Relaxed surfaces of MgGa2Se4 (P-3m1)

Miller indices refer to the conventional cell with roughly a = 3.8 Å, c = 12.7 Å. A slab's termination, or an adsorbate's site, needn't be the most stable one. Unless it was free, the lattice is the bulk crystal's, which may come from another functional.

A (0001) slab (2 Ga, 1 Mg and 4 Se atoms), relaxed in r2SCAN+rVV10:
7
Lattice="3.8502 0 0 -1.9251 3.3344 0 0 0 23.8409" pbc="T T F"
Se 1.925 1.111 7.105
Ga 0 2.223 8.198
Se 0 2.223 10.499
Mg 0 0 11.92
Se 1.925 1.111 13.342
Ga 1.925 1.111 15.643
Se 0 2.223 16.736

A (0001) slab (4 Ga, 2 Mg and 8 Se atoms), relaxed in r2SCAN+rVV10 with the first 8 atoms held:
14
Lattice="3.8502 0 0 -1.9251 3.3344 0 0 0 36.457" pbc="T T F"
Mg 0 0 11.92
Se 1.925 1.111 13.312
Ga 1.925 1.111 15.607
Se 0 2.223 16.681
Se 1.925 1.111 19.776
Ga 0 2.223 20.85
Se 0 2.223 23.145
Mg 0 0 24.537
Se 1.925 1.111 7.097
Ga 0 2.223 8.189
Se 0 2.223 10.491
Se 1.925 1.111 25.966
Ga 1.925 1.111 28.268
Se 0 2.223 29.36
